Relaxed structures from a DFT study of an interstitial O2 molecule in amorphous In-Ga oxide (In:Ga = 1:1)

They can include metastable forms and reference structures, such as a clean host or a free molecule. Learned potentials proposed many of the starting structures, and made any amorphous part.

A periodic cell (Ga36In36O110, charge -2), relaxed in HSE06:
182
Lattice="13.1634 0 0 0 13.1634 0 0 0 13.1634" pbc="T T T"
In 8.643 6.862 0.062
O 11.669 3.201 0.402
O 11.82 10.795 0.365
O 7.258 5.457 0.517
In 0.709 10.158 0.47
Ga 8.452 12.237 0.516
Ga 2.093 0.517 0.582
O 2.594 9.209 0.652
O 10.189 5.566 0.822
O 10.336 8.187 0.838
O 6.64 12.703 0.806
O 10.12 0.122 1.068
O 1.506 12.056 1.074
O 1.007 1.874 1.194
O 3.814 0.804 1.254
O 6.127 2.621 1.434
O 9.219 2.837 1.417
Ga 5.499 5.363 1.492
In 2.728 7.357 1.685
Ga 5.893 8.583 1.655
In 4.806 12.046 1.691
O 4.797 7.107 1.813
Ga 4.384 2.429 1.947
Ga 10.709 3.869 1.932
O 7.587 7.811 1.886
O 9.062 11.153 1.88
O 3.898 4.224 2.038
Ga 11.05 6.817 2.061
In 11.204 11.616 2.239
In 9.019 9.264 2.492
O 5.603 10.204 2.518
Ga 9.715 1.122 2.553
O 0.347 10.218 2.634
O 11.795 5.183 2.712
O 1.713 5.806 2.669
In 7.589 3.318 2.849
O 12.772 12.788 2.861
O 7.987 1.237 3.017
O 6.587 5.202 3.031
Ga 1.261 11.879 2.962
In 0.1 1.616 3.063
O 11.137 2.303 3.098
O 3.176 11.487 3.094
O 12.547 7.561 3.222
Ga 2.582 4.275 3.316
O 9.723 7.385 3.331
Ga 8.015 6.345 3.427
O 2.434 8.391 3.529
Ga 0.127 5.807 3.555
O 3.927 2.198 3.697
O 0.991 3.406 3.725
O 9.151 4.756 3.688
O 10.645 10.123 3.784
Ga 0.653 8.945 3.932
O 5.473 12.636 3.894
O 10.252 12.982 3.938
O 7.649 9.543 4.117
Ga 3.228 9.975 4.124
Ga 6.268 10.842 4.231
O 1.711 0.193 4.263
In 3.729 0.306 4.718
O 6.561 2.797 4.695
In 7.118 0.68 4.768
O 3.433 4.548 4.923
In 10.953 8.3 4.91
O 1.628 10.329 5.036
Ga 4.788 3.257 5.136
O 7.59 7.036 5.144
In 10.796 1.52 5.152
O 12.787 1.517 5.221
O 4.763 9.952 5.153
In 9.587 11.422 5.211
O 7.566 11.846 5.235
O 0.511 5.517 5.317
Ga 9.89 4.943 5.428
O 12.893 8.608 5.643
Ga 8.006 8.753 5.722
O 8.916 1.751 5.753
In 0.347 3.456 5.799
O 11.127 3.612 5.949
O 10.91 6.442 5.874
Ga 1.032 0.379 6.035
O 4.488 1.712 6.123
O 4.855 6.974 6.056
O 9.64 9.433 6.212
O 8.357 4.883 6.446
Ga 6.697 5.99 6.428
In 3.178 5.807 6.526
Ga 4.982 8.699 6.534
O 5.623 4.425 6.562
O 13.026 12.28 6.628
In 0.409 10.286 6.735
O 1.501 2.019 6.817
In 7.367 3.124 6.81
O 2.852 12.778 6.817
O 6.981 0.98 6.888
In 12.782 6.524 6.933
O 10.077 12.722 6.944
O 6.755 9.118 6.98
Ga 8.868 0.863 7.522
O 1.62 6.83 7.476
In 3.332 1.696 7.782
O 13.08 4.323 7.791
O 3.178 4.184 7.909
O 5.572 11.599 8.029
In 11.159 3.427 8.09
O 4.257 9.322 8.081
O 9.188 2.612 8.218
O 6.639 6.34 8.23
In 3.386 11.219 8.178
Ga 6.253 0.078 8.292
O 11.963 10.324 8.275
In 11.756 12.533 8.277
O 1.536 10.207 8.441
Ga 6.607 10.154 8.531
O 11.694 1.498 8.681
O 12.252 7.46 8.705
In 5.062 4.957 8.805
O 6.723 3.49 8.941
O 3.844 6.789 8.865
O 5.033 1.191 9.011
O 9.414 7.837 9.042
O 7.898 0.382 9.108
In 10.12 9.794 9.095
In 1.372 3.696 9.179
O 8.247 10.618 9.183
O 10.423 4.964 9.26
Ga 2.03 6.757 9.263
Ga 10.803 6.736 9.54
O 2.322 1.894 9.569
Ga 4.474 8.271 9.809
In 0.136 9.41 9.81
O 0.165 12.912 9.772
In 7.632 7.12 9.903
O 6.271 8.856 9.858
In 8.644 3.703 9.953
O 10.49 11.935 9.965
O 3.29 12.176 10.047
Ga 5.756 2.426 10.196
Ga 12.512 1.342 10.342
O 4.344 3.6 10.435
O 1.893 5.295 10.363
O 1.176 7.787 10.53
In 8.462 12.307 10.597
O 5.803 6.034 10.748
O 0.015 2.966 10.758
Ga 1.602 12.341 10.758
O 3.609 9.45 10.85
O 11.395 9.524 10.927
O 6.283 11.669 10.855
O 8.215 5.406 11.074
Ga 3.164 2.009 11.21
O 10.091 3.183 11.333
O 4.718 6.824 11.28
Ga 4.669 12.384 11.312
O 10.895 6.831 11.428
O 6.986 2.949 11.538
O 0.647 10.89 11.463
O 4.893 1.107 11.621
O 8.143 8.13 11.737
In 6.998 9.838 11.716
In 11.707 11.663 11.666
O 11.71 0.599 11.831
O 2.068 0.561 11.912
In 3.42 5.074 11.883
Ga 6.664 4.787 12.07
In 11.061 4.83 12.109
Ga 0.816 6.829 12.125
O 8.44 0.586 12.273
O 8.657 11.033 12.255
O 2.535 3.227 12.429
Ga 11.321 8.418 12.418
O 13.051 5.279 12.471
Ga 3.854 9.705 12.598
In 10.215 1.731 12.795
In 0.511 3.279 12.837
O 4.093 11.553 12.864
In 6.614 1.414 13.017
O 5.059 4.637 12.992
O 2.369 6.474 13.005
O 13.058 8.206 13.008
O 5.598 9.192 13.102
